Relaxed structures from a DFT study of these cases:
- Ga in place of one Al atom in the top plane of the Al(111) surface
- Ga in place of one Al atom 2.4 Å below the Al(111) surface
- Ga in place of one Al atom 4.7 Å below the Al(111) surface

They can include metastable forms, forms that only their symmetry keeps from distorting, and reference structures, such as a clean host or a free molecule. Many lattices were held, and may come from another functional. Learned potentials proposed many of the starting structures, and made any amorphous part.

A slab (41 Al and 1 Ga atoms), relaxed in rev-vdW-DF2 with the first 14 atoms held:
42
Lattice="7.553 0 0 -3.7765 6.5411 0 0 0 25.2" pbc="T T F"
Al 4.316 0.623 5.5
Al -0.54 1.557 5.5
Al 2.158 2.492 5.5
Al 4.856 3.426 5.5
Al 0 4.361 5.5
Al 2.697 5.295 5.5
Al -2.158 6.23 5.5
Al 5.935 0.311 7.831
Al 1.079 1.246 7.831
Al 3.776 2.18 7.831
Al -1.079 3.115 7.831
Al 1.618 4.049 7.831
Al 4.316 4.984 7.831
Al -0.54 5.918 7.831
Al 0 0 10.138
Al 2.698 0.934 10.143
Al 5.394 1.87 10.143
Al 0.538 2.804 10.142
Al 3.236 3.737 10.143
Al -1.617 4.672 10.142
Al 1.078 5.605 10.142
Al 4.317 0.621 12.533
Al -0.54 1.556 12.526
Al 2.155 2.49 12.533
Al 4.855 3.427 12.533
Al -0.001 4.36 12.533
Al 2.698 5.295 12.526
Al -2.16 6.229 12.526
Al 3.776 2.179 14.838
Al -1.079 3.108 14.841
Al 1.622 4.051 14.841
Al -0.546 5.919 14.841
Al 5.94 0.304 14.851
Al 1.07 1.242 14.851
Al 4.316 4.99 14.851
Al 2.696 0.945 17.218
Al 5.384 1.864 17.218
Al 0.543 2.815 17.216
Al 3.244 3.732 17.219
Al -1.612 4.661 17.216
Al 1.065 5.605 17.216
Ga 7.552 0 17.364

A slab (41 Al and 1 Ga atoms), relaxed in rev-vdW-DF2 with the first 14 atoms held:
42
Lattice="7.553 0 0 -3.7765 6.5411 0 0 0 25.2" pbc="T T F"
Al 4.316 0.623 5.5
Al -0.54 1.557 5.5
Al 2.158 2.492 5.5
Al 4.856 3.426 5.5
Al 0 4.361 5.5
Al 2.697 5.295 5.5
Al -2.158 6.23 5.5
Al 5.935 0.311 7.831
Al 1.079 1.246 7.831
Al 3.776 2.18 7.831
Al -1.079 3.115 7.831
Al 1.618 4.049 7.831
Al 4.316 4.984 7.831
Al -0.54 5.918 7.831
Al 0.001 0.002 10.138
Al 2.698 0.932 10.141
Al 5.394 1.872 10.149
Al 0.541 2.807 10.139
Al 3.233 3.738 10.139
Al -1.622 4.673 10.141
Al 1.078 5.606 10.139
Al 4.318 0.619 12.539
Al -0.537 1.567 12.538
Al 2.163 2.49 12.527
Al 4.848 3.429 12.54
Al -0.01 4.362 12.527
Al 2.699 5.308 12.525
Al -2.16 6.233 12.536
Al 1.079 1.238 14.849
Ga 1.619 4.053 14.848
Al 4.325 4.996 14.848
Al -0.551 5.929 14.849
Al 5.93 0.33 14.854
Al 3.79 2.18 14.854
Al -1.092 3.108 14.855
Al 2.694 0.944 17.233
Al 0.537 2.795 17.242
Al 3.245 3.747 17.242
Al -1.615 4.673 17.23
Al 1.067 5.617 17.24
Al 3.768 6.54 17.232
Al 5.393 1.872 17.251

A slab (41 Al and 1 Ga atoms), relaxed in rev-vdW-DF2 with the first 14 atoms held:
42
Lattice="7.553 0 0 -3.7765 6.5411 0 0 0 25.2" pbc="T T F"
Al 4.316 0.623 5.5
Al -0.54 1.557 5.5
Al 2.158 2.492 5.5
Al 4.856 3.426 5.5
Al 0 4.361 5.5
Al 2.697 5.295 5.5
Al -2.158 6.23 5.5
Al 5.935 0.311 7.831
Al 1.079 1.246 7.831
Al 3.776 2.18 7.831
Al -1.079 3.115 7.831
Al 1.618 4.049 7.831
Al 4.316 4.984 7.831
Al -0.54 5.918 7.831
Al 7.545 0.001 10.144
Al 2.693 0.931 10.135
Al 5.395 1.875 10.135
Al 0.54 2.804 10.139
Al 3.238 3.73 10.147
Al -1.614 4.675 10.147
Al 1.082 5.604 10.134
Al -0.527 1.559 12.532
Al 2.15 2.501 12.533
Al 4.858 3.435 12.536
Al -0.003 4.35 12.533
Al 2.706 5.29 12.535
Al -2.166 6.226 12.536
Ga 4.317 0.623 12.562
Al 1.091 1.246 14.845
Al -1.083 3.106 14.845
Al 1.616 4.056 14.845
Al 5.956 0.311 14.859
Al 3.769 2.195 14.857
Al 4.318 4.984 14.851
Al -0.545 5.901 14.86
Al 0.009 0 17.237
Al 2.704 0.934 17.228
Al 5.399 1.868 17.227
Al 0.545 2.804 17.227
Al 3.239 3.741 17.235
Al -1.616 4.668 17.236
Al 1.083 5.609 17.228

A free molecule (1 Ga and 3 H atoms), relaxed in rev-vdW-DF2:
4
pbc="F F F"
Ga 0 0 0
H 0.637 0.637 1.275
H 0.638 -1.274 -0.638
H -1.275 0.637 -0.637
